Relaxed structures: P-6m2 TaN(11-20) on P63/mmc AgCoO2(0001)

1 cell of TaN(11-20) on 2 of AgCoO2(0001), with [0001] along [11-20]; the film is strained by −1.0% and −2.6% in the plane and +1.1% along its normal. The learned potential PET-MAD placed the film on the substrate, for up to three pairs of terminations. DFT then relaxed up to 6 Å on each side of the interface, with the rest of the substrate held and the rest of the film rigid, and the same atoms of each slab alone.

The interface (8 Ag, 8 Co, 8 N, 16 O and 8 Ta atoms), relaxed in r2SCAN+rVV10:
48
Lattice="2.8529 0 0 0 4.9414 0 0 0 50.4" pbc="T T F"
Ag 1.434 0.669 7.14
O 2.853 1.622 8.823
O 1.427 4.153 8.865
Co 2.851 0.002 9.82
Co 1.425 2.477 9.765
O 1.425 0.843 10.743
O 2.852 3.282 10.727
Ag 1.427 0.824 12.836
Ag 0 3.294 12.836
O 1.427 0.824 14.938
O 0 3.294 14.938
Co 0 0 15.897
Co 1.427 2.471 15.897
O 0 1.647 16.855
O 1.427 4.118 16.855
Ag 0 1.647 18.957
Ag 1.427 4.118 18.957
O 0 1.647 21.059
O 1.427 4.118 21.059
Co 0 0 22.018
Co 1.427 2.471 22.018
O 1.427 0.824 22.976
O 0 3.294 22.976
Ag 1.427 0.824 25.078
Ag 0 3.294 25.078
O 1.427 0.849 27.168
O 2.852 3.296 27.184
Co 0.002 0.013 28.115
Co 1.427 2.489 28.157
O 2.845 1.648 29.094
O 1.426 4.152 29.055
Ag 2.257 0.6 30.955
Ta 0.817 4.406 33.051
N 2.246 2.916 33.173
N 2.242 0.369 34.481
Ta 0.816 2.03 34.476
N 2.241 2.817 35.992
Ta 0.815 4.481 35.985
N 2.241 0.355 37.467
Ta 0.815 2.006 37.459
N 2.24 2.829 38.944
Ta 0.816 4.475 38.95
N 2.241 0.349 40.401
Ta 0.817 2.001 40.419
N 2.241 2.816 41.919
Ta 0.817 4.484 41.931
N 2.244 0.416 43.242
Ta 0.817 1.894 43.306

The slab of P63/mmc AgCoO2(0001) alone (8 Ag, 8 Co and 16 O atoms), relaxed in r2SCAN+rVV10:
32
Lattice="2.8529 0 0 0 4.9414 0 0 0 38.4" pbc="T T F"
Ag 1.434 0.669 7.378
O 2.853 1.622 9.062
O 1.427 4.153 9.104
Co 1.425 2.477 10.004
Co 2.851 0.002 10.058
O 1.425 0.843 10.982
O 2.852 3.282 10.965
Ag 1.427 0.824 13.074
Ag 0 3.294 13.074
O 1.427 0.824 15.176
O 0 3.294 15.176
Co 0 0 16.135
Co 1.427 2.471 16.135
O 0 1.647 17.094
O 1.427 4.118 17.094
Ag 0 1.647 19.195
Ag 1.427 4.118 19.195
O 0 1.647 21.297
O 1.427 4.118 21.297
Co 0 0 22.256
Co 1.427 2.471 22.256
O 1.427 0.824 23.215
O 0 3.294 23.215
Ag 1.427 0.824 25.317
Ag 0 3.294 25.317
O 1.426 0.836 27.413
O 2.853 3.285 27.428
Co 1.426 2.474 28.4
Co 2.853 4.939 28.36
O 2.853 1.623 29.343
O 1.426 4.143 29.317
Ag 1.431 0.688 31.07

The strained slab of P-6m2 TaN(11-20) alone (8 N and 8 Ta atoms), relaxed in r2SCAN+rVV10:
16
Lattice="2.8529 0 0 0 4.9414 0 0 0 24" pbc="T T F"
N 2.24 2.972 6.947
Ta 0.814 4.431 6.88
N 2.24 0.411 8.272
Ta 0.814 2.062 8.272
N 2.24 2.858 9.778
Ta 0.814 4.523 9.773
Ta 0.813 2.047 11.249
N 2.24 0.395 11.256
N 2.239 2.87 12.735
Ta 0.814 4.516 12.74
N 2.24 0.39 14.191
Ta 0.815 2.042 14.209
N 2.24 2.857 15.709
Ta 0.816 4.525 15.721
N 2.243 0.457 17.032
Ta 0.816 1.935 17.096
